Relaxed surfaces of KMo4O6 (P4/mbm)

Miller indices refer to the conventional cell with roughly a = 9.6 Å, c = 2.9 Å. A slab's termination, or an adsorbate's site, needn't be the most stable one. Unless it was free, the lattice is the bulk crystal's, which may come from another functional.

A (110) slab (8 K, 32 Mo and 48 O atoms), relaxed in r2SCAN with the first 32 atoms held:
88
Lattice="5.8123 0 0 0 13.5629 0 0 0 29.1229" pbc="T T F"
Mo 1.453 3.391 12.537
Mo 4.359 3.391 12.537
O 1.453 1.322 12.586
O 4.359 1.322 12.586
O 1.453 5.46 12.586
O 4.359 5.46 12.586
Mo 0 10.172 13.074
Mo 2.906 10.172 13.074
O 1.453 8.757 13.24
O 4.359 8.757 13.24
O 1.453 11.588 13.24
O 4.359 11.588 13.24
O 0 3.391 13.966
O 2.906 3.391 13.966
K 0 0 14.561
K 2.906 0 14.561
K 0 6.781 14.561
K 2.906 6.781 14.561
O 0 10.172 15.157
O 2.906 10.172 15.157
O 1.453 1.975 15.883
O 4.359 1.975 15.883
O 1.453 4.806 15.883
O 4.359 4.806 15.883
Mo 0 3.391 16.049
Mo 2.906 3.391 16.049
O 1.453 8.103 16.537
O 4.359 8.103 16.537
O 1.453 12.241 16.537
O 4.359 12.241 16.537
Mo 1.453 10.172 16.586
Mo 4.359 10.172 16.586
K 0 0.145 8.053
K 0 6.636 8.053
O 0 3.391 8.417
O 2.906 3.391 8.435
O 1.448 8.808 9.052
O 4.365 8.808 9.052
O 1.448 11.537 9.052
O 4.365 11.537 9.052
Mo 0 10.172 9.348
Mo 2.906 10.172 9.334
Mo 1.461 3.391 9.745
Mo 4.351 3.391 9.745
O 1.45 1.319 9.785
O 4.362 1.319 9.785
O 1.45 5.463 9.785
O 4.362 5.463 9.785
Mo 0 1.515 11.199
Mo 2.906 1.502 11.169
Mo 0 5.266 11.199
Mo 2.906 5.279 11.169
O 0 7.376 11.171
O 2.906 7.381 11.2
Mo 1.456 8.79 11.188
Mo 4.356 8.79 11.188
Mo 1.456 11.554 11.188
Mo 4.356 11.554 11.188
O 0 12.968 11.171
O 2.906 12.963 11.2
O 0 0.6 17.922
Mo 1.45 2.008 17.935
Mo 4.362 2.008 17.935
Mo 1.45 4.773 17.935
Mo 4.362 4.773 17.935
O 0 6.182 17.922
Mo 2.906 8.296 17.924
Mo 2.906 12.048 17.924
O 2.906 0.595 17.952
O 2.906 6.187 17.952
Mo 0 8.284 17.954
Mo 0 12.061 17.954
O 1.456 8.1 19.338
O 4.356 8.1 19.338
O 1.456 12.244 19.338
O 4.356 12.244 19.338
Mo 1.445 10.172 19.378
Mo 4.367 10.172 19.378
Mo 0 3.391 19.788
Mo 2.906 3.391 19.775
O 1.459 2.026 20.071
O 4.354 2.026 20.071
O 1.459 4.755 20.071
O 4.354 4.755 20.071
O 0 10.172 20.688
O 2.906 10.172 20.706
K 2.906 6.927 21.07
K 2.906 13.418 21.07

A (110) slab (4 K, 16 Mo and 24 O atoms), relaxed in r2SCAN with the first 16 atoms held:
44
Lattice="2.9062 0 0 0 13.5629 0 0 0 28.5278" pbc="T T F"
Mo 1.453 3.391 12.537
O 1.453 1.322 12.586
O 1.453 5.46 12.586
Mo 0 10.172 13.074
O 1.453 8.757 13.24
O 1.453 11.588 13.24
O 0 3.391 13.966
K 0 0 14.561
K 0 6.781 14.561
O 0 10.172 15.157
O 1.453 1.975 15.883
O 1.453 4.806 15.883
Mo 0 3.391 16.049
O 1.453 8.103 16.537
O 1.453 12.241 16.537
Mo 1.453 10.172 16.586
K 0 0.06 8.191
K 0 6.722 8.191
O 0 3.391 8.378
O 1.453 8.747 9.025
O 1.453 11.598 9.025
Mo 0 10.172 9.307
O 1.453 1.328 9.746
Mo 1.453 3.391 9.748
O 1.453 5.454 9.746
O 0 7.37 11.137
O 0 12.975 11.137
Mo 0 1.515 11.191
Mo 0 5.267 11.191
Mo 1.453 8.798 11.179
Mo 1.453 11.546 11.179
O 0 0.607 17.899
Mo 1.453 2.012 17.941
Mo 1.453 4.769 17.941
O 0 6.174 17.899
Mo 0 8.268 17.947
Mo 0 12.076 17.947
O 1.453 8.089 19.284
O 1.453 12.255 19.284
Mo 1.453 10.172 19.373
Mo 0 3.391 19.785
O 1.453 2.067 20.047
O 1.453 4.714 20.047
O 0 10.172 20.604

A (100) slab (4 K, 16 Mo and 24 O atoms), relaxed in r2SCAN with the first 24 atoms held:
44
Lattice="2.9062 0 0 0 9.5904 0 0 0 34.8734" pbc="T T F"
O 1.453 9.129 12.575
O 1.453 4.333 12.708
O 0 1.977 13.062
Mo 0 8.245 13.693
Mo 1.453 0.966 14.073
O 1.453 7.127 14.577
K 0 4.795 15.039
O 1.453 2.464 15.501
Mo 1.453 8.624 16.005
Mo 0 1.346 16.385
O 0 7.614 17.016
O 1.453 5.257 17.37
O 1.453 0.462 17.503
O 0 2.818 17.858
Mo 0 6.141 18.489
Mo 1.453 3.829 18.868
O 1.453 7.259 19.372
K 0 0 19.834
O 1.453 2.331 20.296
Mo 1.453 5.761 20.8
Mo 0 3.449 21.18
O 0 6.772 21.811
O 1.453 9.129 22.166
O 1.453 4.333 22.298
O 1.453 5.222 7.807
O 0 2.685 8.399
Mo 0 6 8.916
Mo 1.453 3.67 9.244
O 1.453 7.226 9.626
K 0 0.004 10.352
O 1.453 2.259 10.734
Mo 1.453 5.727 11.192
Mo 0 3.424 11.6
O 0 6.779 12.171
O 0 1.983 22.703
Mo 0 8.219 23.273
Mo 1.453 0.932 23.681
O 1.453 7.054 24.139
K 0 4.799 24.521
O 1.453 2.431 25.247
Mo 1.453 8.465 25.629
Mo 0 1.204 25.957
O 0 7.48 26.474
O 1.453 0.427 27.066

A (210) slab (6 K, 24 Mo and 36 O atoms), relaxed in r2SCAN with the first 33 atoms held:
66
Lattice="2.9062 0 0 0 21.4448 0 0 0 31.3449" pbc="T T F"
O 1.453 16.526 12.429
K 0 10.722 12.577
O 1.453 4.918 12.724
Mo 1.453 1.296 13.009
O 0 14.127 13.084
Mo 1.453 6.865 13.425
O 0 2.652 13.461
O 1.453 8.844 14.032
Mo 0 4.628 14.119
O 1.453 19.448 14.092
Mo 0 20.843 14.382
O 1.453 12.178 14.455
K 0 17.156 14.721
O 1.453 0.689 14.987
Mo 0 13.469 15.06
Mo 0 8.239 15.323
O 1.453 4.023 15.41
O 1.453 14.864 15.351
Mo 1.453 6.001 16.017
O 0 10.215 15.982
Mo 1.453 11.571 16.434
O 0 20.184 16.358
O 1.453 7.948 16.718
K 0 2.144 16.866
O 1.453 17.785 17.013
Mo 1.453 14.163 17.298
O 0 5.549 17.373
O 0 15.519 17.75
Mo 1.453 19.732 17.714
O 1.453 0.266 18.321
O 1.453 10.87 18.381
Mo 0 17.495 18.408
Mo 0 12.265 18.671
O 0 15.873 7.849
O 1.453 13.4 8.496
Mo 1.453 15.489 9.039
Mo 0 13.268 9.832
O 1.453 17.381 9.769
O 1.453 20.81 10.181
Mo 0 0.559 10.822
K 0 4.249 10.803
O 1.453 1.998 10.957
Mo 0 16.8 11.029
O 1.453 12.521 11.052
Mo 1.453 14.581 11.72
O 0 18.772 11.734
O 0 7.267 12.123
Mo 1.453 20.117 12.154
O 1.453 3.567 18.737
K 0 8.438 18.9
Mo 0 4.876 19.319
O 1.453 13.527 19.381
O 1.453 6.302 19.563
Mo 0 21.096 19.614
O 1.453 16.84 19.681
O 0 1.662 20.286
Mo 1.453 18.835 20.365
Mo 1.453 3.011 20.729
K 0 15.233 20.903
O 1.453 20.799 20.955
Mo 1.453 5.728 21.531
O 0 18.299 21.565
O 0 7.009 21.834
O 1.453 2.474 22.775
Mo 0 3.823 22.882
O 1.453 5.004 23.539

A (310) slab (8 K, 32 Mo and 48 O atoms), relaxed in r2SCAN with the first 36 atoms held:
88
Lattice="2.9062 0 0 0 30.3276 0 0 0 29.6592" pbc="T T F"
O 1.453 0.675 12.096
Mo 0 11.945 12.462
O 1.453 23.963 12.472
Mo 1.453 27.589 12.702
O 1.453 7.923 12.764
O 0 21.495 12.781
O 1.453 16.131 12.972
O 1.453 11.164 13.654
O 0 5.799 13.846
O 1.453 19.372 13.862
Mo 1.453 30.033 13.924
O 1.453 3.332 14.155
Mo 0 15.35 14.164
Mo 1.453 13.036 14.535
O 1.453 26.62 14.531
O 0 0.984 14.563
Mo 0 20.564 14.644
K 0 9.098 14.83
K 0 24.262 14.83
Mo 0 27.96 15.015
Mo 1.453 5.16 15.124
O 0 17.212 15.096
O 1.453 21.904 15.129
Mo 0 2.847 15.495
O 1.453 14.865 15.505
Mo 1.453 18.491 15.735
O 0 12.397 15.814
O 1.453 29.152 15.797
O 1.453 7.033 16.005
O 1.453 2.066 16.687
O 1.453 10.274 16.895
O 0 27.029 16.878
Mo 1.453 20.935 16.957
Mo 0 6.251 17.197
O 1.453 24.561 17.187
O 1.453 17.522 17.563
O 1.453 7.2 7.827
O 0 24.181 7.9
O 1.453 21.61 8.089
Mo 1.453 17.829 8.259
O 0 19.186 8.34
O 1.453 14.438 8.405
Mo 0 8.29 8.637
O 1.453 9.686 8.917
Mo 0 15.661 8.915
K 0 12.117 8.981
Mo 1.453 23.444 8.999
K 0 27.018 8.99
O 0 4.977 9.201
Mo 0 21.109 9.379
Mo 1.453 6.189 9.692
O 1.453 16.866 9.902
O 1.453 25.273 10.001
O 1.453 20.249 10.533
O 1.453 28.5 10.748
O 0 14.86 10.779
Mo 1.453 8.762 10.883
O 1.453 12.435 11.112
Mo 0 24.422 11.156
O 1.453 5.332 11.547
O 0 10.076 11.469
Mo 1.453 22.126 11.471
Mo 0 29.635 11.646
K 0 3.124 11.941
K 0 18.213 11.88
Mo 0 6.711 12.002
Mo 1.453 14.253 12.1
O 0 26.319 12.063
Mo 1.453 3.92 17.627
K 0 14.981 17.645
O 0 22.214 17.57
K 0 0.028 17.721
Mo 0 11.471 17.791
Mo 0 18.889 17.99
O 0 8.146 18.197
O 1.453 12.729 18.212
Mo 1.453 26.384 18.161
O 1.453 5.791 18.491
Mo 0 24.082 18.533
O 0 3.28 18.745
Mo 1.453 9.473 18.659
O 1.453 19.955 18.813
O 1.453 28.333 19.098
O 1.453 23.338 19.701
Mo 0 27.433 20.199
Mo 1.453 25.118 20.682
O 1.453 27.11 21.499
O 0 24.578 21.804
